Relaxed structures from a DFT study of interstitial Cl in amorphous In-Ga-Zn oxide (In:Ga:Zn = 4:1:1)

They can include metastable forms and reference structures, such as a clean host or a free molecule. Learned potentials proposed many of the starting structures, and made any amorphous part.

A periodic cell (ClGa12In48O102Zn12, charge -1), relaxed in r2SCAN:
175
Lattice="13.1745 0 0 0 13.1745 0 0 0 13.1745" pbc="T T T"
O 6.892 9.388 0.004
In 7.635 0.389 0.182
In 10.297 3.788 0.299
Zn 3.616 8.617 0.334
In 5.605 11.021 0.325
O 1.163 12.708 0.412
Ga 2.869 0.162 0.482
O 7.866 6.648 0.542
Ga 11.088 7.174 0.618
O 1.394 3.4 0.832
Ga 10.672 10.709 0.826
O 4.867 7.021 0.922
O 12.902 7.277 1.044
Ga 6.538 7.875 0.953
O 6.182 1.816 1.14
O 12.576 10.416 1.133
O 4.214 4.176 1.233
O 2.04 9.702 1.225
O 8.902 1.669 1.33
O 11.145 12.485 1.33
Zn 12.958 2.51 1.374
In 0.652 5.415 1.437
O 4.019 12.166 1.377
O 3.419 1.529 1.587
O 6.92 12.265 1.731
O 12.009 4.254 1.825
O 4.711 9.671 1.871
O 9.208 4.377 2.003
In 13.135 12.376 2.074
Zn 5.274 0.363 2.19
In 7.539 3.077 2.179
Ga 2.836 3.163 2.162
O 10.257 7.287 2.265
In 0.351 8.869 2.29
O 9.607 10.226 2.295
O 2.462 5.947 2.39
Ga 3.175 10.774 2.392
In 10.377 0.819 2.476
In 4.79 5.607 2.635
In 8.403 6.336 2.617
O 12.58 1.165 2.729
O 7.014 7.976 2.741
Zn 8.233 11.475 2.957
O 6.754 4.991 3.12
O 1.709 11.923 3.152
Ga 10.275 8.839 3.302
O 1.466 3.182 3.518
In 10.794 4.281 3.578
In 5.565 9.177 3.721
O 12.028 9.256 3.715
O 4.128 3.504 3.834
O 4.355 7.331 3.822
O 10.107 2.313 3.914
Ga 2.385 6.998 3.893
O 1.819 8.735 3.864
Cl 13.073 6.346 3.995
O 9.494 12.762 4.039
O 4.832 0.506 4.077
O 7.107 2.51 4.187
O 3.92 10.867 4.215
O 6.943 10.778 4.321
O 9.344 5.547 4.506
In 13.099 2.014 4.596
Ga 5.299 2.257 4.588
O 9.266 8.412 4.749
In 2.723 12.83 4.764
O 12.15 3.767 5.102
In 8.795 1.403 5.244
In 2.479 3.906 5.165
In 7.651 4.604 5.299
O 2.754 5.924 5.343
Zn 2.402 9.903 5.298
Zn 12.379 8.626 5.497
In 5.77 12.135 5.471
O 12.51 0.252 5.603
In 10.818 12.144 5.649
O 1.761 1.345 5.714
O 6.088 8.446 5.744
In 4.733 6.739 5.793
In 7.951 9.582 5.868
Zn 9.65 7.005 6.139
O 7.18 0.371 6.226
O 5.867 5.11 6.155
O 1.63 11.571 6.217
Zn 12.193 5.235 6.313
O 5.111 2.423 6.411
O 11.696 10.37 6.355
O 11.583 7.167 6.538
O 4.114 12.96 6.485
O 8.369 3.056 6.575
O 9.192 11.098 6.579
O 0.95 8.697 6.738
O 9.87 0.483 6.876
O 3.682 9.822 6.871
Ga 0.482 0.521 7.143
O 2.568 3.641 7.187
O 8.436 5.8 7.209
O 6.541 10.896 7.229
In 3.409 1.759 7.436
O 0.586 5.518 7.499
O 3.745 7.27 7.499
O 8.993 8.554 7.499
In 6.76 2.094 7.613
In 0.225 10.568 7.558
In 5.496 9.106 7.747
In 3.171 11.707 7.81
In 8.107 12.404 7.837
O 12.758 1.999 7.936
Ga 2.514 8.618 7.913
O 11.311 4.747 8.05
Zn 6.33 5.421 8.028
In 10.294 10.056 8.196
O 2.007 0.398 8.317
In 9.337 4.238 8.276
In 2.632 5.514 8.253
In 12.865 7.301 8.276
O 12.666 12.433 8.268
In 10.99 0.973 8.532
O 6.459 7.346 8.562
In 13.084 3.888 8.803
O 1.98 10.232 8.848
O 12.18 9.317 8.856
O 6.962 3.704 9.012
O 7.087 0.625 9.098
O 4.562 5.33 9.148
O 1.718 7.406 9.135
O 9.628 2.412 9.243
In 8.517 7.426 9.163
O 9.732 11.93 9.182
O 4.194 1.839 9.417
O 4.552 9.069 9.61
O 4.083 12.173 9.69
O 1.581 4.6 9.901
O 9.272 5.644 10.043
O 9.748 9.048 10.184
Zn 13.009 12.205 10.187
In 5.12 3.66 10.281
In 2.485 0.603 10.414
O 12.393 6.938 10.393
In 5.25 7.198 10.356
O 11.651 0.554 10.525
In 5.513 0.304 10.572
In 3.243 10.413 10.576
In 8.177 2.298 10.704
O 12.156 3.757 10.767
Zn 11.135 5.478 10.795
In 11.819 8.994 10.985
O 1.582 11.897 10.992
O 7.486 7.645 11.051
O 0.949 1.82 11.241
In 1.369 7.085 11.172
In 10.149 12.287 11.227
Ga 12.263 2.031 11.427
O 6.184 2.163 11.426
O 11.976 11.102 11.444
O 5.844 5.427 11.543
O 0.724 9.008 11.641
O 8.912 0.67 11.748
O 3.519 7.33 11.711
In 1.614 3.708 11.792
O 3.708 3.626 11.868
In 7.964 5.682 11.873
In 8.643 9.162 12.05
O 3.725 0.714 12.114
O 6.36 12.39 12.117
O 8.623 3.733 12.199
O 3.907 10.229 12.452
O 1.601 5.646 12.656
O 10.636 5.759 12.714
In 0.855 10.764 12.715
O 9.337 11.084 12.719
In 3.994 5.55 12.774
O 10.645 8.752 12.894
O 11.634 2.201 13.133
Zn 4.735 2.383 13.089

A periodic cell (ClGa12In48O102Zn12, charge -1), relaxed in HSE06:
175
Lattice="13.1745 0 0 0 13.1745 0 0 0 13.1745" pbc="T T T"
O 6.927 9.394 0.026
In 7.636 0.371 0.195
In 10.32 3.838 0.285
In 5.62 11.014 0.327
Zn 3.63 8.629 0.35
O 1.178 12.707 0.415
Ga 2.883 0.162 0.462
O 7.862 6.617 0.533
Ga 11.098 7.197 0.626
O 1.395 3.423 0.829
Ga 10.68 10.735 0.849
O 4.889 7.025 0.914
Ga 6.564 7.869 0.947
O 6.2 1.816 1.138
O 12.903 7.297 1.07
O 12.583 10.438 1.142
O 4.208 4.207 1.237
O 2.045 9.721 1.231
O 8.885 1.602 1.374
Zn 12.949 2.539 1.374
In 0.651 5.433 1.412
O 4.023 12.168 1.364
O 11.164 12.494 1.38
O 3.438 1.551 1.532
O 6.921 12.247 1.729
O 12.014 4.282 1.831
O 4.723 9.683 1.88
O 9.218 4.341 1.988
Ga 2.842 3.168 2.143
In 13.154 12.407 2.073
Zn 5.282 0.357 2.188
In 7.564 3.04 2.201
O 2.448 5.973 2.35
O 10.226 7.299 2.25
In 0.353 8.892 2.297
O 9.616 10.236 2.308
Ga 3.18 10.789 2.391
In 10.38 0.814 2.517
In 4.824 5.616 2.622
In 8.405 6.297 2.596
O 12.583 1.187 2.734
O 7.02 7.948 2.737
Zn 8.231 11.476 2.978
O 6.766 4.967 3.098
O 1.712 11.956 3.151
Ga 10.261 8.832 3.307
O 1.509 3.149 3.523
In 10.797 4.259 3.578
In 5.582 9.161 3.71
O 12.019 9.227 3.711
O 4.158 3.491 3.826
O 4.365 7.321 3.807
O 10.078 2.314 3.925
Ga 2.382 6.996 3.861
O 1.806 8.727 3.872
Cl 13.079 6.336 4.003
O 4.848 0.495 4.08
O 9.504 12.763 4.074
O 7.114 2.5 4.198
O 3.9 10.861 4.21
O 6.93 10.771 4.337
O 9.339 5.523 4.478
In 13.132 2.006 4.599
Ga 5.311 2.244 4.597
O 9.267 8.428 4.771
In 2.723 12.804 4.782
O 12.173 3.752 5.072
In 2.525 3.918 5.131
In 8.795 1.4 5.267
In 7.659 4.606 5.308
O 2.76 5.925 5.3
Zn 2.417 9.886 5.308
Zn 12.37 8.624 5.504
In 5.779 12.14 5.483
O 12.497 0.262 5.609
O 1.755 1.307 5.722
O 6.072 8.451 5.743
In 10.819 12.15 5.683
In 4.715 6.745 5.783
In 7.946 9.585 5.882
O 5.87 5.135 6.131
O 7.193 0.355 6.236
Zn 9.649 7.012 6.152
O 1.63 11.549 6.227
Zn 12.205 5.226 6.303
O 5.121 2.385 6.421
O 11.699 10.379 6.365
O 4.11 12.933 6.48
O 8.353 3.05 6.579
O 11.584 7.162 6.553
O 9.191 11.094 6.595
O 0.943 8.686 6.791
O 9.872 0.48 6.907
O 3.677 9.811 6.893
Ga 0.477 0.51 7.145
O 2.603 3.646 7.135
O 8.429 5.786 7.178
O 6.546 10.879 7.235
In 3.404 1.763 7.434
O 0.572 5.518 7.526
O 3.712 7.241 7.481
O 8.979 8.556 7.521
In 6.767 2.087 7.625
In 0.226 10.56 7.568
In 5.493 9.105 7.743
In 3.159 11.702 7.812
O 12.765 1.989 7.946
In 8.104 12.392 7.851
O 11.291 4.672 7.995
Zn 6.316 5.425 8.012
Ga 2.53 8.612 7.959
In 10.288 10.053 8.201
O 2.015 0.401 8.316
In 9.318 4.253 8.275
In 2.615 5.489 8.255
In 12.886 7.321 8.271
O 12.68 12.424 8.267
In 10.984 1.04 8.529
O 6.45 7.353 8.575
In 13.06 3.884 8.797
O 12.166 9.327 8.86
O 1.984 10.235 8.868
O 6.927 3.712 8.994
O 7.059 0.604 9.085
O 9.57 2.42 9.232
O 4.542 5.333 9.152
O 1.728 7.382 9.166
In 8.5 7.457 9.192
O 9.689 11.884 9.202
O 4.175 1.844 9.416
O 4.497 9.039 9.578
O 4.093 12.173 9.677
O 1.604 4.47 9.847
O 9.261 5.669 10.025
O 9.745 9.049 10.199
Zn 13.002 12.217 10.184
In 5.105 3.659 10.266
In 5.206 7.182 10.332
In 2.476 0.615 10.404
O 12.393 6.959 10.373
O 11.626 0.578 10.509
In 5.51 0.31 10.572
In 3.268 10.442 10.578
In 8.182 2.305 10.737
O 12.115 3.754 10.729
Zn 11.133 5.505 10.792
In 11.807 9.008 10.98
O 1.587 11.906 10.998
O 7.491 7.661 11.069
In 1.36 7.131 11.195
In 10.14 12.293 11.213
O 0.942 1.822 11.261
Ga 12.258 2.048 11.42
O 6.184 2.176 11.4
O 11.971 11.119 11.438
O 5.834 5.445 11.523
O 3.508 7.316 11.724
O 0.688 9.021 11.668
O 8.893 0.661 11.752
In 1.637 3.705 11.779
O 3.723 3.644 11.875
In 7.936 5.689 11.853
O 3.719 0.711 12.086
In 8.662 9.175 12.06
O 6.341 12.407 12.13
O 8.651 3.766 12.179
O 3.958 10.206 12.431
O 1.552 5.639 12.608
O 10.684 5.78 12.716
In 0.829 10.784 12.712
O 9.367 11.094 12.72
In 4.008 5.558 12.775
O 10.651 8.759 12.89
O 11.631 2.247 13.12
Zn 4.742 2.382 13.091
